Relaxed crystal structures

Sr5V3O13 (P63/m), relaxed in r2SCAN+U:
{"group": "P6_3/m", "cell": {"a": 10.076, "c": 7.424}, "sites": [["Sr", "4f", "1/3", "2/3", 0.0015], ["Sr", "6h", 0.2465, 0.9905, 0.25], ["V", "6h", 0.3996, 0.3665, 0.25], ["O", "6h", 0.3213, 0.4839, 0.25], ["O", "6h", 0.5965, 0.4673, 0.25], ["O", "12i", 0.3434, 0.2494, 0.0669], ["O", "2a", 0, 0, 0.25]]}

Y4V3SiO16 (P-4m2), relaxed in r2SCAN+U:
{"group": "P-4m2", "cell": {"a": 7.099, "c": 6.262}, "sites": [["Y", "1a", 0, 0, 0], ["Y", "1c", 0.5, 0.5, 0.5], ["Y", "2g", 0, 0.5, 0.2577], ["V", "1b", 0.5, 0.5, 0], ["V", "2g", 0, 0.5, 0.7541], ["Si", "1d", 0, 0, 0.5], ["O", "4j", 0.1785, 0, 0.6636], ["O", "4j", 0.3157, 0, 0.0717], ["O", "4k", 0.1848, 0.5, 0.5797], ["O", "4k", 0.3152, 0.5, 0.1742]]}

Ca5V3O13 (P63/m), relaxed in r2SCAN+U:
{"group": "P6_3/m", "cell": {"a": 9.87, "c": 6.885}, "sites": [["Ca", "4f", "1/3", "2/3", 0.0028], ["Ca", "6h", 0.253, 1.0131, 0.25], ["V", "6h", 0.4034, 0.3732, 0.25], ["O", "6h", 0.3353, 0.5005, 0.25], ["O", "6h", 0.6055, 0.4687, 0.25], ["O", "12i", 0.3394, 0.251, 0.0546], ["O", "2a", 0, 0, 0.25]]}

Sr5V3O13 (P-3), no spin, relaxed in r2SCAN+U:
{"group": "P-3", "cell": {"a": 10.014, "c": 7.357}, "sites": [["Sr", "2d", "1/3", "2/3", -0.0153], ["Sr", "2d", "1/3", "2/3", 0.4818], ["Sr", "6g", 0.2372, 0.991, 0.2383], ["V", "6g", 0.3972, 0.3685, 0.2559], ["O", "6g", 0.3145, 0.482, 0.2405], ["O", "6g", 0.594, 0.472, 0.285], ["O", "6g", 0.3672, 0.2623, 0.0638], ["O", "6g", 0.3099, 0.2364, 0.4242], ["O", "2c", 0, 0, 0.1031]]}

KCa6V4O17 (C2/m), relaxed in r2SCAN+U:
{"group": "C2/m", "cell": {"a": 12.569, "b": 7.236, "c": 10.242, "beta": 114.92}, "sites": [["K", "2a", 0, 0, 0], ["Ca", "4i", 0.3905, 0, 0.7244], ["Ca", "8j", 0.1577, 0.2326, 0.7135], ["V", "4i", 0.129, 0, 0.3826], ["V", "4i", 0.3502, 0, 0.0542], ["O", "2d", 0, 0.5, 0.5], ["O", "4i", 0.0194, 0, 0.6781], ["O", "4i", 0.188, 0, 0.5684], ["O", "4i", 0.2568, 0, 0.1346], ["O", "4i", 0.2849, 0, 0.8649], ["O", "8j", 0.0613, 0.3172, 0.8688], ["O", "8j", 0.1749, 0.1928, 0.326]]}

Na5La5V6O26 (Pm), relaxed in r2SCAN+U:
{"group": "Pm", "cell": {"a": 9.967, "b": 7.262, "c": 9.945, "beta": 120.32}, "sites": [["Na", "2c", 0.3333, 0.2503, 0.6667], ["Na", "2c", 0.6406, 0.2651, 0.3168], ["La", "1a", 0.2265, 0, 0.9732], ["La", "1a", -0.0197, 0, 0.2465], ["La", "1a", 0.7058, 0, 0.7421], ["Na", "1b", 0.7186, 0.5, -0.0248], ["La", "1b", 0.964, 0.5, 0.7017], ["La", "1b", 0.2173, 0.5, 0.215], ["V", "1a", 0.3654, 0, 0.3518], ["V", "1a", 0.612, 0, 0.0223], ["V", "1a", 0.9416, 0, 0.5944], ["V", "1b", 0.5719, 0.5, 0.6132], ["V", "1b", 0.3436, 0.5, 0.961], ["V", "1b", 0.0197, 0.5, 0.3967], ["O", "1a", 0.2822, 0, 0.4623], ["O", "1a", 0.5006, 0, 0.8245], ["O", "1a", 0.1363, 0, 0.6787], ["O", "1b", 0.6721, 0.5, 0.5176], ["O", "1b", 0.4449, 0.5, 0.1593], ["O", "1b", 0.8407, 0.5, 0.3712], ["O", "1a", 0.5633, 0, 0.4607], ["O", "1a", 0.4996, 0, 0.1104], ["O", "1a", 0.8523, 0, 0.3962], ["O", "1b", 0.3749, 0.5, 0.488], ["O", "1b", 0.4529, 0.5, 0.8789], ["O", "1b", 0.1359, 0.5, 0.5954], ["O", "2c", 0.2926, 0.1809, 0.221], ["O", "2c", 0.7388, 0.1803, 0.0804], ["O", "2c", 0.8845, 0.1816, 0.6654], ["O", "2c", 0.6216, 0.3083, 0.7287], ["O", "2c", 0.2122, 0.3169, 0.8983], ["O", "2c", 0.0607, 0.3166, 0.3126], ["O", "1a", -0.0254, 0, -0.0134], ["O", "1b", -0.0365, 0.5, -0.0415]]}

Ba5V3O13 (P63/m), relaxed in r2SCAN+U:
{"group": "P6_3/m", "cell": {"a": 10.514, "c": 7.866}, "sites": [["Ba", "4f", "1/3", "2/3", 0.0014], ["Ba", "6h", 0.2466, 0.9842, 0.25], ["V", "6h", 0.4022, 0.3661, 0.25], ["O", "6h", 0.3298, 0.4813, 0.25], ["O", "6h", 0.5906, 0.4628, 0.25], ["O", "12i", 0.3486, 0.2543, 0.0759], ["O", "2a", 0, 0, 0.25]]}

Ca5V3O13 (P-3), relaxed in r2SCAN+U:
{"group": "P-3", "cell": {"a": 9.81, "c": 6.84}, "sites": [["Ca", "2d", "1/3", "2/3", 0.9889], ["Ca", "2d", "1/3", "2/3", 0.4838], ["Ca", "6g", 0.2458, 0.0107, 0.2379], ["V", "6g", 0.4016, 0.3731, 0.2558], ["O", "6g", 0.3285, 0.4969, 0.2422], ["O", "6g", 0.6042, 0.472, 0.2788], ["O", "6g", 0.3603, 0.2599, 0.0516], ["O", "6g", 0.3131, 0.239, 0.4382], ["O", "2c", 0, 0, 0.1113]]}

Ca5V3O13 (P-6), relaxed in r2SCAN+U:
{"group": "P-6", "cell": {"a": 10.028, "c": 6.777}, "sites": [["Ca", "2h", "1/3", "2/3", 0.2451], ["Ca", "2i", "2/3", "1/3", 0.2523], ["Ca", "3j", 0.2371, 0.0305, 0], ["Ca", "3k", 0.7163, 0.9814, 0.5], ["V", "3j", 0.422, 0.3896, 0], ["V", "3k", 0.6055, 0.6344, 0.5], ["O", "3j", 0.3626, 0.5204, 0], ["O", "3k", 0.6637, 0.5018, 0.5], ["O", "3j", 0.6193, 0.4771, 0], ["O", "3k", 0.4051, 0.5445, 0.5], ["O", "6l", 0.356, 0.2694, 0.1994], ["O", "6l", 0.6709, 0.7567, 0.304], ["O", "2g", 0, 0, 0.1116]]}

Na5Ca4V4O17 (I-4), relaxed in r2SCAN+U:
{"group": "I-4", "cell": {"a": 11.829, "c": 5.714}, "sites": [["Na", "2b", 0, 0, 0.5], ["Na", "8g", 0.888, 0.4119, 0.473], ["Ca", "8g", 0.1733, 0.1097, 0.977], ["V", "8g", 0.1057, 0.2492, 0.5155], ["O", "8g", 0.2414, 0.2099, 0.5668], ["O", "8g", 0.1038, 0.3911, 0.4561], ["O", "8g", 0.0364, 0.2228, 0.7732], ["O", "8g", 0.0461, 0.1735, 0.2902], ["O", "2a", 0, 0, 0]]}

Sr2Ca3V3O13 (P63/m), relaxed in r2SCAN+U:
{"group": "P6_3/m", "cell": {"a": 9.785, "c": 7.237}, "sites": [["Sr", "4f", "1/3", "2/3", -0.0001], ["Ca", "6h", 0.2454, -0.0037, 0.25], ["V", "6h", 0.3886, 0.3623, 0.25], ["O", "6h", 0.2958, 0.4711, 0.25], ["O", "6h", 0.592, 0.4761, 0.25], ["O", "12i", 0.3346, 0.2415, 0.063], ["O", "2a", 0, 0, 0.25]]}

Sr2Ca3V3O13 (P-3), relaxed in r2SCAN+U:
{"group": "P-3", "cell": {"a": 9.76, "c": 7.166}, "sites": [["Sr", "2d", "1/3", "2/3", 0.989], ["Sr", "2d", "1/3", "2/3", 0.49], ["Ca", "6g", 0.2396, 0.9978, 0.2354], ["V", "6g", 0.3882, 0.3643, 0.2563], ["O", "6g", 0.2923, 0.4701, 0.2458], ["O", "6g", 0.5914, 0.4798, 0.2753], ["O", "6g", 0.3539, 0.2535, 0.0606], ["O", "6g", 0.3115, 0.2301, 0.4317], ["O", "2c", 0, 0, 0.1063]]}

Sr2Ca3V3O13 (P-1), relaxed in r2SCAN+U:
{"group": "P-1", "cell": {"a": 9.829, "b": 9.844, "c": 7.059, "alpha": 89.4, "beta": 90.39, "gamma": 119.78}, "sites": [["Ca", "2i", 0.3378, 0.6747, 0.9906], ["Ca", "2i", 0.3134, 0.6569, 0.479], ["Ca", "2i", 0.2522, 0.0057, 0.2309], ["Sr", "2i", 1.0108, 0.2345, 0.2368], ["Sr", "2i", 0.7511, 0.7579, 0.2527], ["V", "2i", 0.3975, 0.3713, 0.2531], ["V", "2i", 0.6257, 0.0274, 0.2682], ["V", "2i", 0.9626, 0.5865, 0.2489], ["O", "2i", 0.3302, 0.4998, 0.2314], ["O", "2i", 0.5, 0.8304, 0.2609], ["O", "2i", 0.1623, 0.6723, 0.23], ["O", "2i", 0.5896, 0.464, 0.3222], ["O", "2i", 0.5302, 0.1336, 0.2898], ["O", "2i", 0.863, 0.3854, 0.2622], ["O", "2i", 0.3899, 0.2777, 0.0476], ["O", "2i", 0.7281, 0.0861, 0.0615], ["O", "2i", 0.8797, 0.6292, 0.063], ["O", "2i", 0.2697, 0.2205, 0.3969], ["O", "2i", 0.7622, 0.0699, 0.4425], ["O", "2i", 0.9118, 0.6515, 0.4416], ["O", "2i", 0.0123, -0.0065, 0.1049]]}
